Relaxed structures: I4/mmm In(101) on Cmcm Nb2B3(010)

8 cells of In(101) on 7 of Nb2B3(010), with [11-1] along [100]; the film is strained by −0.6% and −4.7% in the plane and +4.5% along its normal. The learned potential PET-MAD placed the film on the substrate, for up to three pairs of terminations. DFT then relaxed up to 6 Å on each side of the interface, with the rest of the substrate held and the rest of the film rigid, and the same atoms of each slab alone.

The interface (B84In40Nb56), relaxed in r2SCAN+rVV10:
180
Lattice="0 3.3017 0 -21.8629 0 0 0 0 44.8" pbc="T T F"
Nb -21.081 1.65 6.866
Nb -17.958 1.65 6.866
Nb -14.835 1.65 6.866
Nb -11.711 1.65 6.866
Nb -8.588 1.65 6.866
Nb -5.465 1.65 6.866
Nb -2.341 1.65 6.866
B -19.519 3.297 7.564
B -16.396 3.297 7.564
B -13.273 3.297 7.564
B -10.15 3.297 7.564
B -7.026 3.297 7.564
B -3.903 3.297 7.564
B -0.78 3.297 7.564
B -21.082 3.3 8.505
B -17.958 3.3 8.505
B -14.835 3.3 8.505
B -11.712 3.3 8.505
B -8.589 3.3 8.505
B -5.465 3.3 8.505
B -2.342 3.3 8.505
Nb -19.521 1.649 9.422
Nb -16.398 1.649 9.422
Nb -13.274 1.649 9.422
Nb -10.151 1.649 9.422
Nb -7.028 1.649 9.422
Nb -3.905 1.649 9.422
Nb -0.781 1.649 9.422
B -21.083 3.3 10.304
B -17.96 3.3 10.304
B -14.836 3.3 10.304
B -11.713 3.3 10.304
B -8.59 3.3 10.304
B -5.467 3.3 10.304
B -2.343 3.3 10.304
B -19.521 3.3 11.2
B -16.398 3.3 11.2
B -13.275 3.3 11.2
B -10.152 3.3 11.2
B -7.028 3.3 11.2
B -3.905 3.3 11.2
B -0.782 3.3 11.2
Nb -21.082 1.651 12.076
Nb -17.959 1.651 12.076
Nb -14.836 1.651 12.076
Nb -11.712 1.651 12.076
Nb -8.589 1.651 12.076
Nb -5.466 1.651 12.076
Nb -2.342 1.651 12.076
B -19.521 0 12.986
B -16.397 0 12.986
B -13.274 0 12.986
B -10.151 0 12.986
B -7.027 0 12.986
B -3.904 0 12.986
B -0.781 0 12.986
B -21.082 0 13.949
B -17.959 0 13.949
B -14.836 0 13.949
B -11.712 0 13.949
B -8.589 0 13.949
B -5.466 0 13.949
B -2.342 0 13.949
Nb -19.521 1.651 14.676
Nb -16.397 1.651 14.676
Nb -13.274 1.651 14.676
Nb -10.151 1.651 14.676
Nb -7.027 1.651 14.676
Nb -3.904 1.651 14.676
Nb -0.781 1.651 14.676
Nb -21.082 0 16.527
Nb -17.959 0 16.527
Nb -14.836 0 16.527
Nb -11.712 0 16.527
Nb -8.589 0 16.527
Nb -5.466 0 16.527
Nb -2.342 0 16.527
B -19.521 1.651 17.254
B -16.397 1.651 17.254
B -13.274 1.651 17.254
B -10.151 1.651 17.254
B -7.027 1.651 17.254
B -3.904 1.651 17.254
B -0.781 1.651 17.254
B -21.082 1.651 18.217
B -17.959 1.651 18.217
B -14.836 1.651 18.217
B -11.712 1.651 18.217
B -8.589 1.651 18.217
B -5.466 1.651 18.217
B -2.342 1.651 18.217
Nb -19.521 0 19.127
Nb -16.397 0 19.127
Nb -13.274 0 19.127
Nb -10.151 0 19.127
Nb -7.027 0 19.127
Nb -3.904 0 19.127
Nb -0.781 0 19.127
B -21.084 1.651 20.019
B -17.958 1.651 20.02
B -14.836 1.651 20.02
B -11.711 1.651 20.02
B -8.587 1.65 20.022
B -5.466 1.651 20.023
B -2.345 1.651 20.022
B -19.522 1.651 20.912
B -16.397 1.651 20.917
B -13.273 1.651 20.913
B -10.148 1.65 20.915
B -7.026 1.651 20.919
B -3.906 1.651 20.919
B -0.784 1.652 20.915
Nb -21.088 0 21.807
Nb -14.836 0.001 21.814
Nb -11.707 0 21.808
Nb -5.466 0 21.82
Nb -2.346 0.002 21.815
Nb -17.959 3.301 21.813
Nb -8.586 3.3 21.815
B -19.525 1.649 22.738
B -10.146 1.65 22.746
B -13.27 1.653 22.74
B -0.786 1.653 22.746
B -7.025 1.648 22.756
B -16.397 1.65 22.75
B -3.907 1.654 22.756
B -17.962 1.648 23.625
B -8.585 1.648 23.635
B -21.089 1.651 23.621
B -14.833 1.653 23.627
B -11.706 1.652 23.623
B -5.466 1.651 23.639
B -2.346 1.655 23.635
Nb -13.266 0.004 24.412
Nb -3.907 0.008 24.443
Nb -0.792 0.003 24.427
Nb -19.531 3.299 24.408
Nb -16.396 3.301 24.435
Nb -10.138 3.3 24.427
Nb -7.025 3.295 24.444
In -18.049 1.654 26.444
In -14.756 1.644 26.459
In -11.686 1.64 26.473
In -8.575 1.63 26.538
In -5.465 1.646 26.541
In -21.11 1.662 26.479
In -2.357 1.683 26.538
In -16.45 3.298 28.531
In -21.065 0.335 29.162
In -11.809 2.955 29.159
In -4.266 0.818 29.373
In -1.739 2.285 29.45
In -6.767 2.484 29.379
In -9.3 1.061 29.454
In -14.243 1.49 29.74
In -18.628 1.775 29.778
In -20.473 0.814 32.509
In -15.007 0.814 32.509
In -9.542 0.814 32.509
In -4.076 0.814 32.509
In -17.74 2.465 32.509
In -12.275 2.465 32.509
In -6.809 2.465 32.509
In -1.343 2.465 32.509
In -16.837 0.827 35.288
In -11.371 0.827 35.288
In -5.906 0.827 35.288
In -0.44 0.827 35.288
In -19.57 2.478 35.288
In -14.104 2.478 35.288
In -8.639 2.478 35.288
In -3.173 2.478 35.288
In -18.675 0.849 38.069
In -13.21 0.849 38.069
In -7.744 0.849 38.069
In -2.278 0.849 38.069
In -21.408 2.499 38.069
In -15.942 2.499 38.069
In -10.477 2.499 38.069
In -5.011 2.499 38.069

The strained slab of I4/mmm In(101) alone (In40), relaxed in r2SCAN+rVV10:
40
Lattice="0 3.3017 0 -21.8629 0 0 0 0 25.6" pbc="T T F"
In -16.921 0.915 7.186
In -11.457 0.915 7.186
In -5.99 0.919 7.182
In -0.523 0.919 7.18
In -19.652 2.575 7.185
In -14.189 2.558 7.185
In -8.724 2.574 7.187
In -3.256 2.568 7.182
In -18.765 0.915 9.998
In -13.297 0.899 9.996
In -7.83 0.888 9.997
In -2.367 0.895 9.995
In -10.563 2.541 9.997
In -5.098 2.541 9.994
In -21.499 2.554 9.993
In -16.03 2.556 9.995
In -20.577 0.907 12.797
In -15.111 0.907 12.797
In -9.645 0.907 12.797
In -4.18 0.907 12.797
In -17.844 2.558 12.797
In -12.378 2.558 12.797
In -6.912 2.558 12.797
In -1.447 2.558 12.797
In -16.941 0.92 15.576
In -11.475 0.92 15.576
In -6.009 0.92 15.576
In -0.544 0.92 15.576
In -19.674 2.571 15.576
In -14.208 2.571 15.576
In -8.742 2.571 15.576
In -3.276 2.571 15.576
In -18.779 0.941 18.357
In -13.313 0.941 18.357
In -7.847 0.941 18.357
In -2.382 0.941 18.357
In -21.512 2.592 18.357
In -16.046 2.592 18.357
In -10.58 2.592 18.357
In -5.115 2.592 18.357
